Relaxed structures from a DFT study of an ordered monolayer of the sulfonic acid C8H18O3S (R-SO3H → RSO3* + H*, R = octyl, H* on a surface anion) on bare α-Al2O3(0001)

They can include metastable forms, forms that only their symmetry keeps from distorting, and reference structures, such as a clean host or a free molecule. Many lattices were held, and may come from another functional. Learned potentials proposed many of the starting structures, and made any amorphous part.

A free molecule (8 C, 18 H, 3 O and 1 S atoms), relaxed in rev-vdW-DF2:
30
pbc="F F F"
O -0.611 0.212 6.166
S 0.53 0.085 5.01
O 1.166 -1.2 5.175
O 1.287 1.302 5.04
C -0.486 0.074 3.536
C 0.38 0.031 2.278
C -0.475 0.051 1.009
C 0.363 0.001 -0.268
C -0.481 0.033 -1.543
C 0.35 -0.028 -2.824
C -0.493 0.001 -4.099
C 0.35 -0.062 -5.372
H -0.634 -0.64 6.65
H -1.143 -0.805 3.618
H -1.098 0.988 3.587
H 1.067 0.894 2.281
H 1.005 -0.878 2.295
H -1.101 0.963 1.003
H -1.176 -0.805 1.022
H 0.983 -0.915 -0.261
H 1.07 0.85 -0.274
H -1.194 -0.813 -1.53
H -1.096 0.952 -1.55
H 0.968 -0.946 -2.816
H 1.063 0.818 -2.839
H -1.108 0.919 -4.105
H -1.205 -0.844 -4.082
H 1.046 0.79 -5.429
H 0.952 -0.984 -5.402
H -0.278 -0.043 -6.276

A free molecule (8 C, 18 H, 3 O and 1 S atoms), relaxed in rev-vdW-DF2:
30
pbc="F F F"
O 1.057 -1.088 -5.154
S 0.043 0.188 -5.139
O -0.901 -0.039 -6.192
O 0.856 1.379 -5.089
C -0.789 -0.039 -3.569
C 0.126 0.111 -2.359
C -0.643 -0.046 -1.044
C 0.254 0.1 0.186
C -0.502 -0.062 1.505
C 0.39 0.081 2.738
C -0.365 -0.081 4.057
C 0.535 0.061 5.283
H 1.959 -0.753 -4.966
H -1.26 -1.033 -3.625
H -1.585 0.724 -3.58
H 0.614 1.099 -2.393
H 0.926 -0.647 -2.406
H -1.453 0.706 -0.999
H -1.138 -1.035 -1.022
H 0.746 1.09 0.163
H 1.067 -0.649 0.135
H -1.315 0.687 1.554
H -0.996 -1.052 1.525
H 1.205 -0.667 2.69
H 0.884 1.072 2.72
H -0.859 -1.07 4.072
H -1.177 0.667 4.104
H 1.016 1.053 5.308
H 1.336 -0.697 5.277
H -0.032 -0.06 6.218

A slab (8 Al, 8 C, 18 H, 15 O and 1 S atoms), relaxed in rev-vdW-DF2 with the first 5 atoms held:
50
Lattice="4.4914 -1.5559 0 -0.8983 4.6676 0 0 0 42" pbc="T T F"
Al 0.001 0 1
O 2.917 -0.966 1.137
O 1.299 1.069 1.137
O 3.871 1.453 1.137
Al 0.899 2.593 2.002
Al 2.695 0.518 2.301
O -0.219 1.624 3.303
O 2.298 2.112 3.301
O 0.613 4.042 3.287
Al 0.008 0.001 4.181
Al 0.894 2.585 4.642
O 3.072 -1.059 5.496
O 1.109 0.935 5.499
O -0.621 3.251 5.506
Al 2.719 0.551 6.42
Al 3.496 3.112 6.786
O 4.079 0.01 7.609
O 2.365 1.952 7.644
O 0.547 4.147 7.79
H 1.71 0.081 8.525
Al 0.881 2.433 8.465
O 1.86 3.528 9.868
O 0.636 1.205 9.969
S 4.078 -1.269 10.525
O 3.656 2.03 10.604
H 3.598 0.418 12.046
C 3.826 -0.651 12.179
H 0.889 3.359 12.333
H 0.314 0.803 12.675
C 1.819 3.285 12.921
H 2.067 2.209 12.996
H 2.339 0.295 14.233
C 2.517 -0.795 14.32
H -0.472 3.359 14.519
H 3.45 -0.899 14.906
C 0.466 3.245 15.096
H 0.635 2.154 15.188
H 1.027 0.276 16.389
C 0.292 3.853 16.488
H 2.691 1.807 16.742
H 1.237 3.743 17.053
C 3.641 1.693 17.298
H 3.803 0.603 17.399
H 4.213 -1.267 18.577
C 3.5 2.316 18.687
H 1.414 1.779 19.021
H -0.03 3.783 19.222
C 2.389 1.694 19.527
H 2.578 0.622 19.701
H 2.302 2.182 20.511

A slab (8 Al, 8 C, 18 H, 15 O and 1 S atoms), relaxed in rev-vdW-DF2 with the first 5 atoms held:
50
Lattice="4.4914 -1.5559 0 -0.8983 4.6676 0 0 0 42" pbc="T T F"
Al 0.001 0 1
O 2.917 -0.966 1.137
O 1.299 1.069 1.137
O 3.871 1.453 1.137
Al 0.899 2.593 2.002
Al 2.696 0.518 2.303
O -0.212 1.622 3.289
O 2.296 2.11 3.301
O 0.617 4.047 3.301
Al 4.486 -1.552 4.18
Al 0.908 2.594 4.643
O 3.129 -1.066 5.496
O 1.095 0.951 5.514
O 3.868 1.64 5.487
Al 2.662 0.522 6.421
Al -0.844 4.584 6.782
O 1.619 -0.51 7.644
O 2.461 1.982 7.635
O 4.183 0.01 7.743
H 3.499 -0.079 8.45
Al 1.056 2.618 8.503
O 2.337 3.379 9.938
O 1.078 1.045 9.982
O -0.297 3.279 10.026
S 0.142 -0.027 10.353
C 0.056 0.047 12.135
H 4.178 -0.49 12.332
H 2.178 0.345 12.257
H 2.872 2.439 12.442
C 1.394 -0.197 12.817
H 0.756 3.399 12.756
C 1.359 0.279 14.272
H 1.088 1.353 14.286
H 3.487 0.596 14.48
H -0.35 4.427 14.817
C 2.668 0.099 15.034
H 2.933 -0.975 15.07
H 2.334 1.736 16.401
C 2.598 0.662 16.453
H 0.23 2.539 16.711
H 1.767 0.176 16.998
H 4.145 -0.568 17.327
C 3.885 0.506 17.257
H 3.548 2.178 18.579
C 3.785 1.101 18.661
H 1.43 2.93 18.996
H 2.93 0.644 19.189
C 0.558 2.478 19.495
H 0.783 1.411 19.651
H 0.457 2.947 20.487

A slab (8 Al, 8 C, 18 H, 15 O and 1 S atoms), relaxed in rev-vdW-DF2 with the first 5 atoms held:
50
Lattice="4.4914 -1.5559 0 -0.8983 4.6676 0 0 0 42" pbc="T T F"
Al 0.001 0 1
O 2.917 -0.966 1.137
O 1.299 1.069 1.137
O 3.871 1.453 1.137
Al 0.899 2.593 2.002
Al 2.695 0.52 2.3
O -0.221 1.624 3.306
O 2.299 2.118 3.288
O 0.618 4.045 3.303
Al 3.592 3.109 4.185
Al 0.893 2.601 4.635
O 1.144 0.981 5.488
O 3.85 1.69 5.505
O 2.215 3.574 5.522
Al 2.715 0.498 6.435
Al 0.041 0.074 6.79
O 1.551 -0.372 7.623
O 4.127 0.075 7.599
O 2.464 2.08 7.843
Al 0.821 2.711 8.285
H 2.743 1.6 8.706
O 0.677 2.692 10.054
O 2.755 0.879 10.187
S 4.016 0.48 10.811
O 4.21 -0.942 10.974
H -0.43 3.879 12.234
C -0.332 2.8 12.415
H 0.694 2.575 12.751
H 2.1 0.861 12.928
C 3.1 0.718 13.377
H 3.228 -0.371 13.516
H 3.046 2.516 14.577
C 3.171 1.427 14.729
H -0.309 2.856 15.162
H 1.115 1.054 15.301
C 2.129 0.93 15.729
H 2.26 -0.159 15.882
H 2.064 2.732 16.925
C 2.209 1.644 17.077
H 3.233 1.536 17.486
H 0.174 1.258 17.716
C 1.203 1.137 18.108
H 1.343 0.048 18.249
H 1.137 2.926 19.316
C 1.325 1.845 19.457
H 2.369 1.767 19.811
H 3.818 -0.174 20.203
C 0.379 1.295 20.522
H 0.577 0.228 20.718
H 0.487 1.836 21.475

A slab (24 Al, 16 C, 36 H, 42 O and 2 S atoms), relaxed in rev-vdW-DF2 with the first 15 atoms held:
120
Lattice="1.7966 12.4468 0 -4.4914 1.5559 0 0 0 42" pbc="T T F"
Al -4.49 1.556 1
Al -0.897 4.668 1
Al -1.796 9.335 1
O -1.574 0.59 1.137
O -3.192 2.625 1.137
O -0.621 3.009 1.137
O -2.472 5.258 1.137
O 0.401 5.737 1.137
O -1.519 7.677 1.137
O 1.121 8.369 1.137
O -0.498 10.404 1.137
O -2.417 12.344 1.137
Al -3.592 4.149 2.002
Al 0.001 7.261 2.002
Al -0.897 11.929 2.002
Al -1.796 2.08 2.296
Al -2.693 6.737 2.314
Al 0.899 9.852 2.292
O -0.221 1.637 3.286
O -2.185 3.674 3.305
O -3.872 5.602 3.311
O -1.105 6.286 3.322
O -3.092 8.334 3.321
O -0.271 8.715 3.317
O -2.016 10.944 3.286
O 0.492 11.439 3.282
O -1.195 13.379 3.271
Al -0.014 0.015 4.148
Al -0.889 4.658 4.216
Al -1.793 9.335 4.198
Al -3.587 4.144 4.65
Al -0.912 11.949 4.6
Al 0.014 7.242 4.659
O -3.361 2.487 5.447
O -2.445 12.514 5.447
O 0.406 12.911 5.439
O -2.296 5.155 5.534
O -1.5 7.91 5.504
O -0.76 10.333 5.519
O -0.603 3.234 5.552
O 0.243 5.599 5.561
O -3.166 9.843 5.552
Al 0.795 9.892 6.32
Al -1.801 2.048 6.476
Al -2.624 6.771 6.467
Al -2.668 13.944 6.703
Al -0.946 4.634 6.844
Al -1.774 9.335 6.875
O -2.971 1.091 7.59
O -0.428 1.449 7.556
O -0.17 8.89 7.624
O 0.733 11.244 7.599
O -2.071 3.526 7.7
O -1.278 6.193 7.668
O -2.926 8.207 7.679
O 0.587 4.099 7.937
O -1.917 10.862 8.136
Al -0.002 7.25 8.21
Al -3.649 3.86 8.321
Al -0.57 12.117 8.336
H -2.789 11.118 8.517
H -3.735 6.192 8.771
O 0.144 12.765 9.907
O -4.074 3.299 10.043
O 0.047 7.341 10.007
O -3.496 6.671 10.411
H -1.711 8.796 10.449
S -0.374 0.59 10.637
O -2.285 13.397 10.82
S 0.699 6.409 11.037
H 1.268 9.189 11.303
C -2.26 8.807 11.401
H -2.216 2.778 11.509
H -1.521 10.785 11.732
H -0.59 3.34 11.911
C -2.462 10.232 11.92
H -1.72 8.152 12.106
C -0.893 1.218 12.218
C -1.394 2.657 12.231
O -0.114 6.367 12.233
H 0.13 12.95 12.542
H -0.008 1.089 12.863
H -3.218 4.62 13.077
H 0.489 10.585 13.15
H -1.566 5.136 13.357
C -2.828 10.355 13.402
H -2.302 12.456 13.497
C -1.857 3.025 13.646
H 0.8 8.152 13.63
C -2.35 4.467 13.746
C 1.338 10.246 13.777
H -2.646 2.319 13.979
H -1.987 9.983 14.021
H -1.017 2.879 14.351
H 0.54 5.015 14.579
H -2.262 6.978 14.867
H -0.23 12.22 14.911
H -0.327 0.131 15.249
C -2.713 4.89 15.169
C 0.991 10.467 15.248
C -3.101 6.366 15.256
H 0.148 9.808 15.534
C 0.627 11.922 15.548
H -3.542 4.262 15.556
H -1.852 4.696 15.838
H -2.646 11.716 15.883
H -0.139 7.001 16.063
H -2.931 8.93 16.425
H -2.715 1.544 16.643
C -3.448 6.827 16.671
C 0.7 6.759 16.738
H -1.008 1.875 17.007
C 0.277 12.2 17.01
H 0.192 4.674 17.051
C -1.86 1.223 17.262
H -2.599 6.61 17.346
H -0.576 11.562 17.307
H 1.125 11.897 17.652
H 0.416 7.069 17.756
H -2.119 1.408 18.315

A slab (24 Al, 16 C, 36 H, 42 O and 2 S atoms), relaxed in rev-vdW-DF2 with the first 15 atoms held:
120
Lattice="1.7966 12.4468 0 -4.4914 1.5559 0 0 0 42" pbc="T T F"
Al -4.49 1.556 1
Al -0.897 4.668 1
Al -1.796 9.335 1
O -1.574 0.59 1.137
O -3.192 2.625 1.137
O -0.621 3.009 1.137
O -2.472 5.258 1.137
O 0.401 5.737 1.137
O -1.519 7.677 1.137
O 1.121 8.369 1.137
O -0.498 10.404 1.137
O -2.417 12.344 1.137
Al -3.592 4.149 2.002
Al 0.001 7.261 2.002
Al -0.897 11.929 2.002
Al -1.796 2.074 2.297
Al -2.695 6.747 2.294
Al 0.901 9.848 2.313
O -0.221 1.609 3.292
O -2.206 3.66 3.285
O -3.891 5.596 3.275
O -1.121 6.302 3.278
O -3.083 8.34 3.299
O -0.277 8.714 3.303
O -1.999 10.956 3.317
O 0.503 11.446 3.323
O -1.169 13.384 3.322
Al -0.914 4.686 4.148
Al -4.488 1.553 4.203
Al -1.784 9.324 4.207
Al -3.614 4.17 4.606
Al 0.015 7.256 4.646
Al -0.884 11.905 4.662
O -2.288 5.132 5.445
O 0.22 5.598 5.434
O -3.455 2.556 5.536
O -0.662 3.175 5.458
O -1.491 7.892 5.533
O -3.179 9.831 5.508
O -2.397 12.574 5.514
O -1.372 0.504 5.56
O -0.649 10.261 5.559
Al -1.901 2.111 6.337
Al -2.694 6.726 6.46
Al 0.969 9.861 6.476
Al -0.884 4.621 6.707
Al -1.83 9.294 6.826
Al -2.678 13.985 6.875
O -3.864 5.75 7.534
O -2.868 1.109 7.64
O -1.334 6.101 7.61
O -2.992 8.203 7.611
O -1.964 3.475 7.65
O -2.167 10.846 7.674
O 0.662 11.309 7.689
O -0.295 8.732 7.911
O -0.145 1.519 8.127
Al -0.905 11.912 8.221
Al -3.308 4.342 8.319
Al -0.035 6.92 8.387
H -1.025 1.746 8.509
H -0.151 9.284 8.738
O 0.4 5.798 9.901
O -2.991 5.122 10.01
O -0.863 12.026 10.033
O -1.635 7.237 10.082
O 0.113 9.784 10.328
S -2.902 6.601 10.383
H -2.717 13.55 10.885
S -0.338 10.984 11.031
C 1.096 11.784 11.728
H -1.398 1.388 11.867
O -1.305 10.782 12.09
C -3.161 6.596 12.152
H 0.555 4.273 12.307
H -3.597 7.589 12.337
H -0.435 7.758 12.251
H 1.569 11.004 12.347
C -1.075 0.573 12.541
H -1.375 5.492 12.71
H -3.562 2.934 12.827
C -1.937 6.384 13.039
C -1.043 7.622 13.162
H -1.68 8.524 13.202
H -0.146 12.774 13.178
C 0.07 1.043 13.44
H -3.137 10.462 13.566
H -0.633 3.061 13.804
H -4.057 1.74 14.034
H -2.336 6.136 14.039
C -0.36 2.161 14.391
H 0.487 6.696 14.414
C -0.149 7.605 14.403
C 0.74 8.845 14.482
H 0.096 9.746 14.478
H -1.345 11.709 14.806
H -1.288 1.857 14.912
H -2.818 4.243 14.918
H -0.782 7.534 15.311
C -3.788 4.084 15.426
H 0.131 4.611 15.544
H -2.189 9.532 15.707
C -2.832 10.434 15.702
C -1.945 11.68 15.735
H -2.591 12.579 15.714
H -3.631 3.226 16.108
C 0.341 3.772 16.238
H 1.058 8.829 16.631
H -2.123 5.939 16.675
H -0.606 3.593 16.783
H -0.387 12.638 16.94
H -0.363 10.859 16.992
C -1.026 11.739 16.954
C -3.066 5.761 17.226
H 0.855 6.307 17.331
H -2.855 4.93 17.925
H -1.608 11.756 17.89
C -3.447 7.016 18.01
H 0.128 5.296 18.601
H -2.648 7.319 18.705

A slab (24 Al, 16 C, 36 H, 42 O and 2 S atoms), relaxed in rev-vdW-DF2 with the first 15 atoms held:
120
Lattice="2.6948 7.7793 0 -5.3896 6.2234 0 0 0 42" pbc="T T F"
Al -0.897 4.668 1
Al -5.389 6.224 1
Al -1.796 9.335 1
O -0.621 3.009 1.137
O -2.472 5.258 1.137
O 0.401 5.737 1.137
O -4.091 7.293 1.137
O -1.519 7.677 1.137
O 1.121 8.369 1.137
O -3.37 9.925 1.137
O -0.498 10.404 1.137
O -2.417 12.344 1.137
Al 0.899 2.594 2.002
Al -3.592 4.149 2.002
Al 0.001 7.261 2.002
Al -1.793 2.078 2.302
Al 1.794 5.187 2.299
Al -2.694 6.74 2.3
O -0.216 1.614 3.322
O -2.197 3.67 3.291
O 0.604 4.043 3.289
O -3.884 5.597 3.311
O -1.113 6.291 3.288
O 1.41 6.788 3.317
O -3.097 8.327 3.288
O -0.266 8.716 3.289
O -2.021 10.968 3.3
Al -0.906 4.671 4.182
Al -5.38 6.218 4.223
Al -1.793 9.338 4.155
Al 0.872 2.585 4.633
Al 0.032 7.28 4.626
Al -0.908 11.917 4.648
O -1.498 7.914 5.434
O -3.2 9.807 5.442
O -0.641 3.22 5.513
O -2.316 5.156 5.49
O 0.211 5.644 5.477
O -4.262 7.152 5.539
O -0.677 10.296 5.493
O 1.319 8.267 5.586
O -2.427 12.584 5.587
Al -2.618 6.791 6.343
Al 1.752 5.139 6.394
Al -1.781 2.085 6.572
Al -1.806 9.342 6.726
Al -0.939 4.662 6.793
Al 0 0.053 6.868
O 0.603 4.294 7.633
O -1.372 6.207 7.573
O -2.927 8.177 7.581
O -2.287 10.872 7.567
O -2.053 3.567 7.708
O -0.312 8.954 7.682
O -0.27 1.596 7.782
O 1.422 6.776 7.805
O -3.993 5.602 8.017
Al -4.351 8.944 8.21
Al -0.273 7.333 8.282
Al -0.937 11.608 8.329
H 1.78 6.336 8.636
H -3.608 6.173 8.737
H -1.416 4.167 9.839
O -3.467 9.562 9.914
O -0.531 7.135 10.043
O -1.307 10.866 10.034
O 1.958 5.82 10.138
O -2.879 6.431 10.384
S -2.772 10.778 10.441
H 0.064 4.596 10.709
C -1.026 4.585 10.781
S -1.508 6.31 10.892
H 0.975 9.584 11.323
H -0.073 2.214 11.836
C -1.498 3.853 12.037
C -1.142 2.365 12.082
H -2.591 3.968 12.141
H -3.14 8.529 12.167
C -2.827 10.643 12.224
O -1.297 6.681 12.271
H 1.537 4.763 12.448
H -1.503 8.985 12.616
H -2.13 11.42 12.581
C -2.559 9.252 12.763
H -1.055 4.357 12.913
H 0.803 7.572 12.898
H 2.478 7.804 13.436
C -1.433 1.819 13.483
C 1.429 8.09 13.646
H 0.222 9.868 13.759
H -3.552 7.047 13.926
H -0.789 2.346 14.215
C -2.951 9.085 14.238
H -3.972 9.484 14.396
H 0.314 5.679 14.464
H -1.898 7.215 14.469
C -2.913 7.609 14.634
H -2.28 9.679 14.889
C 1.031 7.622 15.049
H -3.374 11.927 14.956
C 1.015 6.103 15.207
H 0.024 8.018 15.288
H -4.108 5.324 15.541
H 1.714 8.065 15.8
H -2.399 5.336 15.977
C -3.348 7.276 16.058
C -3.384 5.758 16.259
H -4.347 7.706 16.27
C 0.621 5.644 16.611
H 0.607 4.545 16.692
H -2.652 7.737 16.787
H -0.382 6.015 16.879
H -1.771 11.1 17.086
H 1.328 6.026 17.366
H -2.751 3.353 17.557
C -3.739 5.294 17.669
C -1.051 11.549 17.791
H -4.73 5.699 17.95
H -3.019 5.723 18.39
H -1.325 11.218 18.804

A slab (16 Al, 8 C, 18 H, 27 O and 1 S atoms), relaxed in rev-vdW-DF2 with the first 10 atoms held:
70
Lattice="2.6948 7.7793 0 -4.4914 1.5559 0 0 0 42" pbc="T T F"
Al -4.49 1.556 1
Al -0.897 4.668 1
O -1.574 0.59 1.137
O -3.192 2.625 1.137
O -0.621 3.009 1.137
O -2.472 5.258 1.137
O 0.401 5.737 1.137
O -1.519 7.677 1.137
Al -3.592 4.149 2.002
Al 0.001 7.261 2.002
Al -1.796 2.078 2.301
Al -2.692 6.738 2.301
O -0.217 1.632 3.287
O -2.19 3.68 3.309
O 0.627 4.053 3.329
O -1.11 6.276 3.305
O 1.397 6.767 3.291
O -0.29 8.709 3.279
Al -0.005 0.01 4.156
Al -0.9 4.661 4.224
Al 0.001 7.267 4.617
Al -3.584 4.146 4.652
O 1.323 8.235 5.447
O -3.338 2.496 5.456
O -0.606 3.242 5.52
O -1.526 7.842 5.47
O -2.262 5.17 5.576
O 0.159 5.652 5.568
Al 1.72 5.207 6.362
Al -1.768 2.064 6.467
Al -1.735 9.276 6.718
Al -0.841 4.643 6.922
O -0.393 1.465 7.536
O -2.926 1.112 7.599
O 1.676 6.567 7.637
O -1.993 3.563 7.748
O 0.751 4.152 7.712
Al -3.624 4.001 8.188
O -0.951 6.216 8.173
Al 0.395 7.486 8.356
H -1.831 6.442 8.551
O 0.498 1.825 9.921
O 1.097 8.159 9.951
S -0.557 1.125 10.746
H -1.865 3.028 10.682
C -1.39 2.49 11.516
H 0.441 3.635 11.635
O 0.048 0.258 11.726
H -1.5 5.204 11.898
H -2.185 2.059 12.142
C -0.41 3.375 12.287
C -1.069 4.67 12.769
H 0.784 5.783 12.806
H 0.003 2.816 13.145
H -1.09 7.448 13.054
H -1.916 4.438 13.442
C -0.072 5.585 13.48
C -0.67 6.919 13.93
H 1.209 7.988 13.942
H -3.326 1.919 14.194
H 0.346 5.054 14.358
H -1.521 6.731 14.613
C 0.353 7.82 14.623
C -2.911 1.389 15.072
H -1.006 2.459 15.12
H 0.77 7.292 15.503
H -1.074 8.997 15.748
C -1.874 2.267 15.773
H -2.296 3.242 16.067
H -1.493 1.779 16.685

A slab (16 Al, 8 C, 18 H, 27 O and 1 S atoms), relaxed in rev-vdW-DF2 with the first 10 atoms held:
70
Lattice="2.6948 7.7793 0 -4.4914 1.5559 0 0 0 42" pbc="T T F"
Al -4.49 1.556 1
Al -0.897 4.668 1
O -1.574 0.59 1.137
O -3.192 2.625 1.137
O -0.621 3.009 1.137
O -2.472 5.258 1.137
O 0.401 5.737 1.137
O -1.519 7.677 1.137
Al -3.592 4.149 2.002
Al 0.001 7.261 2.002
Al -1.796 2.078 2.301
Al -2.692 6.738 2.302
O -0.217 1.633 3.286
O -2.19 3.68 3.308
O 0.627 4.054 3.329
O -1.11 6.276 3.303
O 1.396 6.768 3.291
O -0.29 8.709 3.278
Al -0.004 0.01 4.157
Al -0.901 4.661 4.223
Al 0.001 7.268 4.617
Al -3.585 4.145 4.652
O 1.323 8.237 5.449
O -3.339 2.496 5.455
O -0.608 3.241 5.521
O -1.527 7.842 5.469
O -2.264 5.171 5.574
O 0.158 5.652 5.566
Al 1.719 5.207 6.362
Al -1.769 2.065 6.472
Al -1.738 9.278 6.717
Al -0.845 4.641 6.919
O -0.388 1.466 7.542
O -2.931 1.111 7.598
O 1.67 6.57 7.632
O -2 3.563 7.742
O 0.749 4.156 7.712
Al -3.625 4.01 8.194
O -0.964 6.212 8.163
Al 0.379 7.477 8.347
H -1.84 6.428 8.556
O 1.101 8.179 9.922
O 0.43 1.923 9.954
S -0.374 0.858 10.662
H -2.113 3.304 11.105
O -1.359 9.084 11.104
H -0.427 3.718 11.425
C -1.31 3.212 11.85
C -0.988 1.741 12.09
H -2.92 5.487 12.324
H -1.867 1.169 12.425
H -1.209 5.893 12.473
H -0.179 1.624 12.83
C -2.043 5.379 12.991
C -1.704 3.897 13.161
H -2.564 3.369 13.62
H 0.937 6.13 13.586
H -1.839 8.082 13.697
H -0.873 3.798 13.887
C 1.835 5.997 14.224
C -2.316 6.067 14.329
H 1.352 3.983 14.851
H 0.393 8.329 14.899
H -1.427 5.947 14.98
H -0.568 0.913 15.084
C 1.283 8.134 15.523
C 1.593 6.639 15.592
H 0.762 6.111 16.096
H -2.008 8.033 16.227
H -1.605 0.776 16.521

A slab (16 Al, 8 C, 18 H, 27 O and 1 S atoms), relaxed in rev-vdW-DF2 with the first 10 atoms held:
70
Lattice="2.6948 7.7793 0 -4.4914 1.5559 0 0 0 42" pbc="T T F"
Al -4.49 1.556 1
Al -0.897 4.668 1
O -1.574 0.59 1.137
O -3.192 2.625 1.137
O -0.621 3.009 1.137
O -2.472 5.258 1.137
O 0.401 5.737 1.137
O -1.519 7.677 1.137
Al -3.592 4.149 2.002
Al 0.001 7.261 2.002
Al -1.796 2.071 2.304
Al 1.796 5.19 2.298
O -0.208 1.606 3.318
O -2.195 3.66 3.295
O 0.612 4.042 3.273
O -1.124 6.305 3.286
O 1.404 6.786 3.308
O -0.281 8.715 3.319
Al -0.887 4.689 4.156
Al -1.798 9.318 4.224
Al -3.584 4.134 4.616
Al -0.008 7.268 4.653
O -0.629 3.221 5.438
O -1.401 0.496 5.544
O -2.304 5.142 5.459
O 0.197 5.635 5.452
O -3.374 2.476 5.575
O -1.506 7.906 5.569
Al -1.71 2.117 6.368
Al 1.752 5.187 6.476
Al -0.986 4.651 6.733
Al 2.67 7.752 6.892
O 0.544 4.25 7.525
O -1.399 6.13 7.646
O -0.415 1.547 7.724
O -2.126 3.471 7.658
O 1.519 6.651 7.664
Al 0.866 2.693 8.17
O -0.386 8.63 8.187
Al -0.022 6.814 8.394
H -2.407 1.468 8.554
O 0.929 3.363 9.914
O 0.11 5.778 9.966
H -1.678 3.873 10.735
S 0.531 4.565 10.747
C -0.944 3.979 11.548
H -0.231 1.939 11.602
O 1.56 4.885 11.705
H -2.716 1.921 11.947
H -1.284 4.798 12.201
C -0.71 2.662 12.284
C -2.02 2.056 12.799
H 1.428 7.808 12.791
H -0.01 2.821 13.123
H -1.063 7.665 13.089
C -1.796 0.709 13.487
H -2.514 2.759 13.496
H 0.425 5.812 13.948
C -0.391 7.814 13.955
H -2.078 5.607 14.219
H -1.118 0.851 14.351
C -0.139 6.469 14.638
H -0.93 8.486 14.65
H -0.582 3.739 15.115
C -1.416 5.758 15.092
H 0.522 6.621 15.514
C -1.139 4.421 15.78
H -1.978 6.418 15.779
H -2.071 3.914 16.079
H -0.528 4.561 16.686
